Relaxed structures: Pm-3m NbO(100) on Fm-3m VN(100)

1 cell of NbO(100) on 2 of VN(100), with [001] along [001]; the film is strained by −2.6% and −2.6% in the plane and +1.1% along its normal. The learned potential PET-MAD placed the film on the substrate, for up to three pairs of terminations. DFT then relaxed up to 6 Å on each side of the interface, with the rest of the substrate held and the rest of the film rigid, and the same atoms of each slab alone.

The interface (12 N, 9 Nb, 9 O and 12 V atoms), relaxed in r2SCAN+rVV10:
42
Lattice="2.8987 2.8987 0 -2.8987 2.8987 0 0 0 38.4" pbc="T T F"
N -2.894 2.902 7.669
N 0.005 2.902 7.669
V -1.449 1.45 7.917
V 1.45 1.45 7.917
V 0.002 2.895 9.719
V 0.002 5.794 9.719
N -1.445 1.447 9.83
N -1.445 4.346 9.83
N 0 0 11.865
V -1.449 1.449 11.865
V 1.449 1.449 11.865
N 0 2.899 11.865
V 0.058 2.848 13.841
V 2.803 2.823 13.822
N -1.478 4.265 13.934
N 1.449 4.344 13.935
N 0.001 2.97 15.883
N -0.015 5.74 15.938
V 1.337 1.459 16.042
V -1.347 1.478 16.055
V -0.02 2.64 17.793
V -0.02 5.755 17.915
N -1.401 4.222 18.088
N 1.363 4.221 18.092
O -0.017 2.789 20.061
Nb -1.466 4.247 20.167
Nb 1.435 4.245 20.165
Nb -0.017 5.691 22.231
O -1.462 4.236 22.342
O 1.428 4.237 22.342
O -0.014 2.791 24.399
Nb -1.469 4.235 24.467
Nb 1.437 4.24 24.466
Nb -0.016 5.686 26.517
O -1.468 4.239 26.591
O 1.434 4.239 26.59
O -0.014 2.788 28.6
Nb -1.465 4.239 28.804
Nb 1.44 4.233 28.803
Nb -0.013 5.693 30.721
O -1.465 4.241 30.852
O 1.439 4.244 30.851

The strained slab of Pm-3m NbO(100) alone (9 Nb and 9 O atoms), relaxed in r2SCAN+rVV10:
18
Lattice="2.8987 2.8987 0 -2.8987 2.8987 0 0 0 25.6" pbc="T T F"
O -0.015 3.031 7.121
Nb -1.46 1.577 7.804
Nb 1.431 1.582 7.804
Nb -0.014 0.13 9.745
O -1.463 1.579 9.916
O 1.432 1.582 9.917
O -0.014 3.029 11.962
Nb -1.464 1.579 12.056
Nb 1.435 1.58 12.057
Nb -0.014 0.129 14.106
O -1.464 1.581 14.178
O 1.432 1.582 14.179
O -0.013 3.029 16.189
Nb -1.457 1.576 16.391
Nb 1.435 1.581 16.393
Nb -0.011 0.137 18.309
O -1.458 1.586 18.439
O 1.435 1.583 18.44
